Relaxed point defects in Zr2N2In (P4/nmm)

Each is one defect in a periodic cell, named by the atoms that it adds and removes. Nearby atoms may have rearranged, and its site needn't be the most stable one. Unless it was free, the lattice is the bulk crystal's, which may come from another functional.

One In vacancy (In31N64Zr64), relaxed in r2SCAN:
159
Lattice="6.4414 6.4414 0 -6.4414 6.4414 0 0 0 29.6092" pbc="T T T"
Zr -0.805 2.416 1.132
Zr 2.416 2.416 1.132
Zr -4.026 5.636 1.132
Zr -0.805 5.637 1.132
Zr 2.415 5.637 1.132
Zr 5.636 5.636 1.132
Zr -0.805 8.857 1.132
Zr 2.415 8.857 1.132
N 0.805 0.805 1.169
N -2.416 4.026 1.168
N 0.805 4.026 1.168
N 4.026 4.026 1.168
N -2.416 7.247 1.168
N 0.805 7.247 1.169
N 4.026 7.247 1.168
N 0.805 10.468 1.168
N -0.806 2.416 3.419
N 2.416 2.416 3.419
N -4.025 5.636 3.419
N -0.806 5.636 3.42
N 2.416 5.636 3.42
N 5.636 5.636 3.419
N -0.806 8.857 3.42
N 2.416 8.857 3.42
Zr 0.805 0.805 3.456
Zr -2.416 4.026 3.453
Zr 0.805 4.026 3.454
Zr 4.026 4.026 3.453
Zr -2.415 7.247 3.454
Zr 0.805 7.247 3.456
Zr 4.026 7.247 3.454
Zr 0.805 10.467 3.454
Zr -0.804 2.415 5.729
Zr 2.415 2.415 5.729
Zr -4.027 5.637 5.729
Zr -0.804 5.637 5.729
Zr 2.414 5.637 5.729
Zr 5.637 5.637 5.729
Zr -0.804 8.856 5.729
Zr 2.414 8.856 5.729
N 0.805 0.805 5.802
N -2.416 4.026 5.81
N 0.805 4.026 5.806
N 4.026 4.026 5.81
N -2.415 7.247 5.806
N 0.805 7.247 5.81
N 4.025 7.247 5.806
N 0.805 10.467 5.806
Zr 0.805 0.805 8.034
N -0.806 2.417 7.997
N 2.417 2.417 7.997
Zr -2.416 4.026 8.047
Zr 0.805 4.024 8.043
Zr 4.026 4.026 8.047
N -4.025 5.635 7.997
N -0.806 5.636 7.994
N 2.416 5.636 7.994
N 5.635 5.635 7.997
Zr -2.417 7.247 8.043
Zr 0.805 7.247 8.044
Zr 4.027 7.247 8.043
N -0.806 8.858 7.994
N 2.416 8.858 7.994
Zr 0.805 10.469 8.043
In 0.805 0.805 11.203
In 0.805 4.062 11.235
In -2.379 7.247 11.235
In 0.805 7.247 11.246
In 3.989 7.247 11.235
In 0.805 10.431 11.235
In -2.416 4.026 11.278
In 4.026 4.026 11.278
In -0.772 2.383 13.573
In 2.383 2.383 13.573
In -4.059 5.669 13.573
In 5.669 5.669 13.573
In -0.802 5.64 13.653
In 2.412 5.64 13.653
In -0.802 8.853 13.653
In 2.412 8.853 13.653
In 0.805 3.816 16.03
In -2.625 7.247 16.03
In 4.236 7.247 16.03
In 0.805 10.677 16.03
In -2.416 4.026 16.103
In 4.026 4.026 16.103
In 0.805 7.247 16.085
In -0.751 2.362 18.37
In 2.362 2.362 18.37
In -0.82 5.621 18.355
In 2.431 5.621 18.355
In -4.08 5.69 18.37
In 5.69 5.69 18.37
In -0.82 8.872 18.355
In 2.431 8.872 18.355
N 0.805 0.805 21.616
Zr -0.807 2.417 21.553
Zr 2.417 2.417 21.553
N -2.416 4.026 21.607
N 0.805 4.027 21.608
N 4.026 4.026 21.607
Zr -4.024 5.634 21.553
Zr -0.805 5.637 21.556
Zr 2.415 5.637 21.556
Zr 5.634 5.634 21.553
N -2.415 7.247 21.608
N 0.805 7.247 21.606
N 4.025 7.247 21.608
Zr -0.805 8.857 21.556
Zr 2.415 8.857 21.556
N 0.805 10.467 21.608
N -0.805 2.415 23.793
N 2.415 2.415 23.793
N -4.027 5.637 23.793
N -0.805 5.636 23.793
N 2.415 5.636 23.793
N 5.637 5.637 23.793
N -0.805 8.857 23.793
N 2.415 8.857 23.793
Zr 0.805 0.805 23.873
Zr -2.416 4.026 23.873
Zr 0.805 4.025 23.874
Zr 4.026 4.026 23.873
Zr -2.417 7.247 23.874
Zr 0.805 7.247 23.875
Zr 4.027 7.247 23.874
Zr 0.805 10.469 23.874
Zr -0.805 2.416 26.149
Zr 2.416 2.416 26.149
Zr -4.026 5.636 26.149
Zr -0.805 5.637 26.146
Zr 2.415 5.637 26.146
Zr 5.636 5.636 26.149
Zr -0.805 8.856 26.146
Zr 2.415 8.856 26.146
N 0.805 0.805 26.184
N -2.416 4.026 26.185
N 0.805 4.026 26.184
N 4.026 4.026 26.185
N -2.415 7.247 26.184
N 0.805 7.247 26.183
N 4.026 7.247 26.184
N 0.805 10.467 26.184
N -0.805 2.416 28.434
N 2.416 2.416 28.434
N -4.026 5.636 28.434
N -0.805 5.636 28.433
N 2.416 5.636 28.433
N 5.636 5.636 28.434
N -0.805 8.857 28.433
N 2.416 8.857 28.433
Zr 0.805 0.805 28.471
Zr -2.416 4.026 28.472
Zr 0.805 4.025 28.472
Zr 4.026 4.026 28.472
Zr -2.416 7.247 28.472
Zr 0.805 7.247 28.47
Zr 4.027 7.247 28.472
Zr 0.805 10.468 28.472
